Relaxed structures: C2/m Y2Si2O7(110) on P4mm PbTiO3(100)

3 cells of Y2Si2O7(110) on 5 of PbTiO3(100), with [1-10] along [011]; the film is strained by +1.6% and −0.1% in the plane and −0.8% along its normal. The learned potential PET-MAD placed the film on the substrate, for up to three pairs of terminations. DFT then relaxed up to 6 Å on each side of the interface, with the rest of the substrate held and the rest of the film rigid, and the same atoms of each slab alone.

The interface (159 O, 25 Pb, 24 Si, 25 Ti and 24 Y atoms), relaxed in r2SCAN+rVV10:
257
Lattice="3.8953 4.1329 0 -11.686 8.2659 0 0 0 53.76" pbc="T T F"
O -1.95 2.581 7.093
O 1.945 2.581 7.093
Pb -3.886 3.959 7.104
Pb 0.01 3.959 7.104
O -5.845 6.714 7.093
O -1.95 6.714 7.093
Pb -7.781 8.092 7.104
Pb -3.886 8.092 7.104
O -5.845 10.847 7.093
Pb -7.781 12.225 7.104
Ti -1.944 2.214 8.94
Ti 1.951 2.214 8.94
Ti -5.839 6.347 8.94
Ti -1.944 6.347 8.94
Ti -5.839 10.479 8.94
O -0.002 2.579 8.972
O -5.849 4.572 8.953
O -1.954 4.572 8.953
O 1.941 4.572 8.953
O -7.793 6.712 8.972
O -3.898 6.712 8.972
O -0.002 6.712 8.972
O -9.745 8.704 8.953
O -5.849 8.704 8.953
O -7.793 10.844 8.972
O -1.951 2.558 10.944
O 1.944 2.558 10.944
O -5.847 6.691 10.944
O -1.951 6.691 10.944
O -5.847 10.824 10.944
Pb -3.887 4.118 10.968
Pb 0.008 4.118 10.968
Pb -7.783 8.251 10.968
Pb -3.888 8.251 10.968
Pb -7.783 12.384 10.968
Ti -1.948 2.231 12.878
Ti 1.948 2.231 12.878
O 0 2.543 12.878
O -5.843 4.576 12.878
O -1.948 4.576 12.878
O 1.948 4.576 12.878
Ti -5.843 6.364 12.878
Ti -1.948 6.364 12.878
O -7.791 6.676 12.878
O -3.895 6.676 12.878
O 0 6.676 12.878
O -9.738 8.709 12.878
O -5.843 8.709 12.878
Ti -5.843 10.496 12.878
O -7.791 10.808 12.878
Pb 0 0.016 14.826
O -1.948 2.542 14.826
O 1.948 2.542 14.826
Pb -3.895 4.149 14.826
Pb 0 4.149 14.826
O -5.843 6.676 14.826
O -1.948 6.676 14.826
Pb -7.791 8.282 14.826
Pb -3.895 8.282 14.826
O -5.843 10.808 14.826
Ti -1.948 2.231 16.774
Ti 1.948 2.231 16.774
O 0 2.543 16.774
O -5.843 4.576 16.774
O -1.948 4.576 16.774
O 1.948 4.576 16.774
Ti -5.843 6.364 16.774
Ti -1.948 6.364 16.774
O -7.791 6.676 16.774
O -3.895 6.676 16.774
O 0 6.676 16.774
O -9.738 8.709 16.774
O -5.843 8.709 16.774
Ti -5.843 10.496 16.774
O -7.791 10.808 16.774
Pb 0 0.016 18.721
O -1.948 2.542 18.721
O 1.948 2.542 18.721
Pb -3.895 4.149 18.721
Pb 0 4.149 18.721
O -5.843 6.676 18.721
O -1.948 6.676 18.721
Pb -7.791 8.282 18.721
Pb -3.895 8.282 18.721
O -5.843 10.808 18.721
O -5.857 8.712 20.506
Ti 1.913 2.184 20.622
O 1.891 4.542 20.646
O -3.836 6.725 20.648
Ti -5.853 10.482 20.622
O -7.839 10.771 20.589
Ti -1.999 2.183 20.675
O -0.02 2.517 20.701
Ti -5.744 6.433 20.673
O -7.816 6.665 20.717
O 0.028 6.713 20.688
O -9.801 8.662 20.675
O -1.881 4.63 20.769
O -5.752 4.666 20.752
Ti -1.919 6.41 20.764
Pb 3.814 4.082 22.516
Pb -7.776 8.345 22.528
O 1.971 2.464 22.578
O -5.735 7.009 22.558
Pb -3.902 8.637 22.552
O -6.066 10.532 22.591
O -1.929 2.312 22.671
Pb -0.082 3.98 22.681
O -1.893 6.769 22.717
Pb -3.732 4.146 22.834
O -9.721 8.474 24.127
O -5.534 4.899 24.164
O -7.757 6.476 24.288
Ti -9.85 10.203 24.429
O -0.004 2.146 24.457
Ti -5.95 6.616 24.458
Ti -6.08 10.615 24.525
Ti -1.911 1.772 24.595
Ti -2.187 7.113 24.647
O 1.71 4.136 24.711
O -3.953 7.442 24.709
O -6.111 8.81 24.847
O -7.915 10.888 24.786
O -3.475 2.638 24.855
O -2.001 5.508 25.301
O -9.35 6.85 26.37
O -5.666 6.55 26.46
O -1.588 7.951 26.472
O -9.622 9.635 26.497
O -1.602 1.564 26.582
Y -4.949 8.702 26.767
Y 2.604 3.515 26.897
Y -0.541 6.008 26.877
O -0.369 3.886 27.179
Si -9.573 8.193 27.289
Si -5.585 5.18 27.354
Si -1.356 2.741 27.691
O -7.064 5.053 28.044
O -11.041 7.929 27.967
O -2.885 2.961 28.198
O -8.413 8.205 28.443
O -4.414 5.37 28.471
O -5.836 8.946 28.797
O -1.814 6.182 28.898
O -0.542 2.083 28.952
O 1.946 3.348 28.99
Si -3.255 5.811 29.587
Si -7.243 8.592 29.562
Si 0.59 2.965 29.807
Y -3.817 9.305 30.14
Y 0.115 6.599 30.187
Y -7.715 12.13 30.15
O -0.044 4.309 30.443
O -3.897 7.076 30.411
O -7.798 9.861 30.414
O -7.023 7.28 30.524
O -3.12 4.552 30.637
O 0.789 1.764 30.879
O -2.125 2.163 31.776
O 2.521 3.713 31.814
O -6.02 4.918 31.776
O -1.374 6.469 31.814
O -9.916 7.673 31.776
O -5.269 9.224 31.814
Y -1.474 4.259 32.198
Y -5.369 7.014 32.198
Y -9.264 9.77 32.198
Si 1.934 4.949 32.686
Si -1.961 7.704 32.686
Si -5.857 10.459 32.686
O 0.515 4.564 33.394
O -3.38 7.319 33.394
O -7.276 10.074 33.394
O -0.843 1.113 33.845
O -4.739 3.868 33.845
O -8.634 6.623 33.845
O 1.693 1.799 34.292
O -2.202 4.554 34.292
O -6.098 7.309 34.292
Si 0.276 1.413 35.002
Si -3.62 4.169 35.002
Si -7.515 6.924 35.002
Y -0.213 4.858 35.487
Y -4.108 7.613 35.487
Y -8.004 10.368 35.487
O -0.311 2.649 35.874
O -3.457 2.822 35.912
O -4.207 5.405 35.874
O -7.353 5.577 35.912
O -8.102 8.16 35.874
O -11.248 8.333 35.912
O 1.423 4.621 37.117
O -2.473 7.376 37.117
O -6.368 10.132 37.117
O -1.722 4.794 37.155
O -5.617 7.55 37.155
O -9.512 10.305 37.155
Y -1.821 2.585 37.539
Y -5.717 5.34 37.539
Y -9.612 8.095 37.539
Si 1.586 3.275 38.028
Si -2.309 6.03 38.028
Si -6.204 8.785 38.028
O 0.167 2.889 38.735
O -3.728 5.645 38.735
O -7.623 8.4 38.735
O 2.704 3.571 39.186
O -1.191 6.327 39.186
O -5.086 9.082 39.186
O -2.55 2.88 39.633
O -6.445 5.635 39.633
O -10.341 8.39 39.633
Si -0.072 6.627 40.343
Si -3.967 9.383 40.343
Si -7.863 12.138 40.343
Y -0.561 3.184 40.828
Y -4.456 5.939 40.828
Y -8.351 8.694 40.828
O -0.659 0.975 41.215
O -4.554 3.73 41.215
O -8.45 6.486 41.215
O 0.09 5.281 41.253
O -3.805 8.036 41.253
O -7.7 10.791 41.253
O 1.063 2.923 42.372
O -2.832 5.678 42.372
O -6.727 8.433 42.372
O -1.993 3.127 42.596
O -5.888 5.882 42.596
O -9.783 8.638 42.596
Y 1.732 5.007 42.868
Y -2.164 7.763 42.868
Y -6.059 10.518 42.868
Si 1.284 1.656 43.38
Si -2.611 4.411 43.38
Si -6.506 7.166 43.38
O -0.135 1.213 44.08
O -4.03 3.968 44.08
O -7.925 6.723 44.08
O -1.542 4.98 44.482
O -5.437 7.735 44.482
O -9.332 10.49 44.482
O 1.06 5.005 44.998
O -2.835 7.76 44.998
O -6.731 10.516 44.998
Si -0.439 4.859 45.723
Si -4.334 7.614 45.723
Si -8.229 10.369 45.723
Y -0.981 1.309 46.062
Y -4.877 4.064 46.062
Y -8.772 6.819 46.062
O -0.632 3.411 46.409
O -4.527 6.167 46.409
O -8.422 8.922 46.409
O -0.528 6.176 46.663
O -4.423 8.931 46.663
O -8.319 11.687 46.663

The strained slab of C2/m Y2Si2O7(110) alone (84 O, 24 Si and 24 Y atoms), relaxed in r2SCAN+rVV10:
132
Lattice="3.8953 4.1329 0 -11.686 8.2659 0 0 0 33.6" pbc="T T F"
O -1.521 1.254 6.672
O -5.415 4.01 6.672
O -9.311 6.765 6.672
O -1.382 4.012 6.923
O -5.279 6.767 6.923
O -9.173 9.522 6.923
Y 2.843 3.365 7.244
Y -1.052 6.12 7.244
Y -4.948 8.875 7.244
Si -1.601 2.571 7.61
Si -5.496 5.325 7.61
Si -9.391 8.081 7.61
O -3.105 2.449 8.321
O -7.001 5.203 8.321
O -10.896 7.959 8.321
O -0.513 2.436 8.861
O -4.409 5.192 8.861
O -8.304 7.946 8.861
O 1.984 3.463 9.224
O -1.911 6.219 9.223
O -5.807 8.974 9.224
Si 0.572 3.026 9.94
Si -3.324 5.782 9.939
Si -7.219 8.537 9.94
Y 0.123 6.572 10.448
Y -3.772 9.327 10.448
Y -7.668 12.082 10.448
O -0.042 4.316 10.716
O -3.937 7.072 10.716
O -7.833 9.827 10.716
O 0.797 1.763 10.952
O -3.098 4.518 10.952
O -6.993 7.273 10.952
O -2.126 2.16 12.062
O 2.52 3.711 12.1
O -6.022 4.916 12.062
O -1.376 6.467 12.1
O -9.917 7.671 12.062
O -5.271 9.222 12.1
Y -1.475 4.257 12.484
Y -5.371 7.012 12.484
Y -9.266 9.768 12.484
Si 1.933 4.947 12.973
Si -1.963 7.702 12.973
Si -5.858 10.457 12.973
O 0.513 4.562 13.68
O -3.382 7.317 13.68
O -7.277 10.072 13.68
O -0.845 1.111 14.131
O -4.74 3.866 14.131
O -8.635 6.621 14.131
O 1.691 1.797 14.578
O -2.204 4.552 14.578
O -6.099 7.307 14.578
Si 0.274 1.411 15.288
Si -3.621 4.167 15.288
Si -7.517 6.922 15.288
Y -0.215 4.856 15.774
Y -4.11 7.611 15.774
Y -8.005 10.366 15.774
O -0.313 2.647 16.16
O -3.459 2.82 16.198
O -4.208 5.402 16.16
O -7.354 5.575 16.198
O -8.104 8.158 16.16
O -11.249 8.331 16.198
O 1.421 4.619 17.403
O -1.723 4.792 17.441
O -2.474 7.374 17.403
O -5.619 7.548 17.441
O -6.369 10.13 17.403
O -9.514 10.303 17.441
Y -1.823 2.583 17.826
Y -5.718 5.338 17.826
Y -9.614 8.093 17.826
Si 1.585 3.272 18.314
Si -2.31 6.028 18.314
Si -6.206 8.783 18.314
O 0.166 2.887 19.021
O -3.729 5.643 19.021
O -7.625 8.398 19.021
O 2.703 3.569 19.472
O -1.192 6.324 19.472
O -5.088 9.08 19.472
O -2.551 2.877 19.919
O -6.447 5.633 19.919
O -10.342 8.388 19.919
Si -0.074 6.625 20.63
Si -3.969 9.38 20.63
Si -7.864 12.136 20.63
Y -0.562 3.181 21.115
Y -4.457 5.937 21.115
Y -8.353 8.692 21.115
O -0.661 0.973 21.501
O -4.556 3.728 21.501
O 0.089 5.279 21.539
O -8.451 6.484 21.501
O -3.806 8.034 21.539
O -7.702 10.789 21.539
O 1.062 2.921 22.658
O -2.833 5.676 22.658
O -6.729 8.431 22.658
O -1.994 3.125 22.883
O -5.89 5.88 22.883
O -9.785 8.636 22.883
Y 1.73 5.005 23.155
Y -2.165 7.761 23.155
Y -6.061 10.516 23.155
Si 1.283 1.653 23.666
Si -2.613 4.409 23.666
Si -6.508 7.164 23.666
O -0.136 1.211 24.366
O -4.032 3.966 24.366
O -7.927 6.721 24.366
O -1.543 4.978 24.769
O -5.439 7.733 24.769
O -9.334 10.488 24.769
O 1.059 5.003 25.284
O -2.837 7.758 25.284
O -6.732 10.514 25.284
Si -0.44 4.857 26.009
Si -4.336 7.612 26.009
Si -8.231 10.367 26.009
Y -0.983 1.307 26.348
Y -4.878 4.062 26.348
Y -8.774 6.817 26.348
O -0.633 3.409 26.695
O -4.529 6.165 26.695
O -8.424 8.92 26.695
O -0.53 6.174 26.949
O -4.425 8.929 26.949
O -8.32 11.684 26.949

The interface (159 O, 25 Pb, 24 Si, 25 Ti and 24 Y atoms), relaxed in r2SCAN+rVV10:
257
Lattice="3.8953 4.1329 0 -11.686 8.2659 0 0 0 53.76" pbc="T T F"
O 0.003 2.51 6.877
O -7.788 6.643 6.877
O -3.892 6.643 6.877
O 0.003 6.643 6.877
O -7.788 10.776 6.877
O -5.842 4.601 6.987
O -1.947 4.601 6.987
O 1.948 4.601 6.987
O -9.738 8.734 6.987
O -5.842 8.734 6.987
Ti -1.95 2.236 7.066
Ti 1.945 2.236 7.066
Ti -5.845 6.369 7.066
Ti -1.95 6.369 7.066
Ti -5.845 10.502 7.066
Pb 0 0.076 8.73
Pb -3.896 4.209 8.73
Pb 0 4.209 8.73
Pb -7.791 8.342 8.73
Pb -3.896 8.342 8.73
O -1.948 2.512 8.875
O 1.948 2.512 8.875
O -5.843 6.645 8.875
O -1.948 6.645 8.875
O -5.843 10.778 8.875
O 0.001 2.549 10.838
O -5.845 4.594 10.841
O -1.949 4.594 10.841
O 1.946 4.594 10.841
O -7.79 6.682 10.838
O -3.894 6.682 10.838
O 0.001 6.682 10.838
O -9.74 8.727 10.841
O -5.844 8.727 10.841
O -7.79 10.815 10.838
Ti -1.954 2.227 10.861
Ti 1.941 2.227 10.861
Ti -5.849 6.36 10.861
Ti -1.954 6.36 10.861
Ti -5.849 10.492 10.861
Pb 0 0.016 12.774
O -1.948 2.542 12.774
O 1.948 2.542 12.774
Pb -3.895 4.149 12.774
Pb 0 4.149 12.774
O -5.843 6.676 12.774
O -1.948 6.676 12.774
Pb -7.791 8.282 12.774
Pb -3.895 8.282 12.774
O -5.843 10.808 12.774
Ti -1.948 2.231 14.722
Ti 1.948 2.231 14.722
O 0 2.543 14.722
O -5.843 4.576 14.722
O -1.948 4.576 14.722
O 1.948 4.576 14.722
Ti -5.843 6.364 14.722
Ti -1.948 6.364 14.722
O -7.791 6.676 14.722
O -3.895 6.676 14.722
O 0 6.676 14.722
O -9.738 8.709 14.722
O -5.843 8.709 14.722
Ti -5.843 10.496 14.722
O -7.791 10.808 14.722
Pb 0 0.016 16.67
O -1.948 2.542 16.67
O 1.948 2.542 16.67
Pb -3.895 4.149 16.67
Pb 0 4.149 16.67
O -5.843 6.676 16.67
O -1.948 6.676 16.67
Pb -7.791 8.282 16.67
Pb -3.895 8.282 16.67
O -5.843 10.808 16.67
Ti -1.948 2.231 18.617
Ti 1.948 2.231 18.617
O 0 2.543 18.617
O -5.843 4.576 18.617
O -1.948 4.576 18.617
O 1.948 4.576 18.617
Ti -5.843 6.364 18.617
Ti -1.948 6.364 18.617
O -7.791 6.676 18.617
O -3.895 6.676 18.617
O 0 6.676 18.617
O -9.738 8.709 18.617
O -5.843 8.709 18.617
Ti -5.843 10.496 18.617
O -7.791 10.808 18.617
Pb -0.006 0.008 20.546
O -1.968 2.561 20.532
Pb -3.854 4.125 20.527
Pb 0.083 4.141 20.517
O -5.872 6.665 20.527
Pb -3.916 8.249 20.521
O 2.003 2.572 20.587
O -1.953 6.658 20.556
Pb -7.798 8.257 20.551
O -5.872 10.841 20.574
O -2.031 4.556 22.425
O -3.919 6.616 22.405
Ti -1.858 2.287 22.537
O 0.057 2.608 22.493
O 1.955 4.609 22.53
Ti -5.808 6.272 22.523
Ti -1.949 6.348 22.474
O -7.812 6.66 22.476
O -5.921 8.664 22.451
Ti -5.862 10.414 22.523
O -5.916 4.446 22.583
O -0.067 6.575 22.562
O -7.753 10.933 22.606
Ti 1.999 2.394 22.695
O -9.644 8.86 22.769
O -1.917 2.701 24.302
Pb 0.072 4.404 24.252
O -5.82 6.66 24.302
Pb -3.785 8.182 24.329
Pb -3.669 4.149 24.444
Pb -7.79 7.95 24.366
O -5.748 10.73 24.423
Pb -11.357 8.28 24.477
O 1.89 2.861 24.61
O -2.295 6.313 24.629
O -2.841 8.281 26.64
O 1.075 5.299 26.651
O -2.815 3.956 26.797
O -7.344 10.972 26.8
O -6.922 6.887 26.948
O -10.264 9.356 26.908
Y 1.814 3.234 27.004
Y -2.378 6.147 26.98
Y -6.483 8.978 27.174
Si -2.972 2.512 27.552
Si -6.979 5.418 27.614
Si -10.832 8.126 27.752
O -0.613 6.55 28.179
O -4.606 9.305 28.224
O 3.283 4.207 28.408
O -1.957 2.511 28.827
O -5.902 5.304 28.842
O -9.738 7.761 28.916
O 0.634 3.369 29.056
O -3.331 6.237 29.05
O -7.267 8.961 29.168
Si -0.771 3.041 29.834
Si -4.701 5.821 29.845
Si -8.645 8.507 29.925
Y -1.301 6.566 30.328
Y 2.555 3.858 30.411
Y -5.195 9.33 30.39
O -1.37 4.344 30.628
O -9.27 9.816 30.633
O -5.301 7.096 30.667
O -4.469 4.521 30.813
O -0.61 1.794 30.895
O -8.394 7.264 30.942
O 1.109 3.715 32.027
O 0.358 6.297 31.989
O -2.786 6.471 32.027
O -3.537 9.053 31.989
O -6.682 9.226 32.027
O -7.433 11.808 31.989
Y 1.009 1.506 32.411
Y -2.886 4.261 32.411
Y -6.781 7.016 32.411
Si 0.522 4.951 32.9
Si -3.374 7.706 32.9
Si -7.269 10.461 32.9
O -0.897 4.566 33.607
O -4.793 7.321 33.607
O -8.688 10.076 33.607
O 1.64 5.247 34.058
O -2.255 8.003 34.058
O -6.151 10.758 34.058
O 0.281 1.8 34.505
O -3.615 4.556 34.505
O -7.51 7.311 34.505
Si -1.137 1.415 35.215
Si -5.032 4.17 35.215
Si -8.927 6.926 35.215
Y -1.625 4.86 35.701
Y -5.521 7.615 35.701
Y -9.416 10.37 35.701
O -1.724 2.651 36.087
O 2.921 4.201 36.125
O -5.619 5.406 36.087
O -0.974 6.957 36.125
O -9.514 8.162 36.087
O -4.87 9.712 36.125
O 0.011 4.623 37.33
O -3.885 7.378 37.33
O -7.78 10.133 37.33
O 0.761 2.041 37.368
O -3.134 4.796 37.368
O -7.029 7.551 37.368
Y -3.234 2.586 37.753
Y -7.129 5.342 37.753
Y -11.024 8.097 37.753
Si 0.174 3.276 38.241
Si -3.721 6.032 38.241
Si -7.616 8.787 38.241
O -1.245 2.891 38.949
O -5.14 5.647 38.949
O -9.036 8.402 38.949
O 1.292 3.573 39.399
O -2.603 6.328 39.399
O -6.498 9.084 39.399
O -0.067 0.126 39.846
O -3.962 2.881 39.846
O -7.857 5.637 39.846
Si 2.411 3.874 40.557
Si -1.484 6.629 40.557
Si -5.38 9.384 40.557
Y -1.973 3.185 41.042
Y -5.868 5.941 41.042
Y -9.764 8.696 41.042
O 1.824 5.11 41.428
O -2.071 7.865 41.428
O -5.967 10.62 41.428
O -1.322 5.282 41.467
O -5.217 8.038 41.467
O -9.112 10.793 41.467
O -0.349 2.924 42.585
O -4.244 5.68 42.585
O -8.139 8.435 42.585
O -3.405 3.129 42.81
O -7.3 5.884 42.81
O -11.196 8.639 42.81
Y 0.319 5.009 43.082
Y -3.576 7.764 43.082
Y -7.471 10.52 43.082
Si -0.128 1.657 43.593
Si -4.023 4.412 43.593
Si -7.919 7.168 43.593
O -1.547 1.214 44.293
O -5.442 3.97 44.293
O -9.338 6.725 44.293
O 0.941 2.226 44.696
O -2.954 4.982 44.696
O -6.849 7.737 44.696
O -0.352 5.007 45.211
O -4.247 7.762 45.211
O -8.143 10.518 45.211
Si -1.851 4.86 45.936
Si -5.746 7.616 45.936
Si -9.642 10.371 45.936
Y 1.502 5.444 46.275
Y -2.394 8.199 46.275
Y -6.289 10.954 46.275
O -2.044 3.413 46.622
O -5.939 6.168 46.622
O -9.835 8.924 46.622
O 1.955 3.422 46.876
O -1.94 6.178 46.876
O -5.836 8.933 46.876
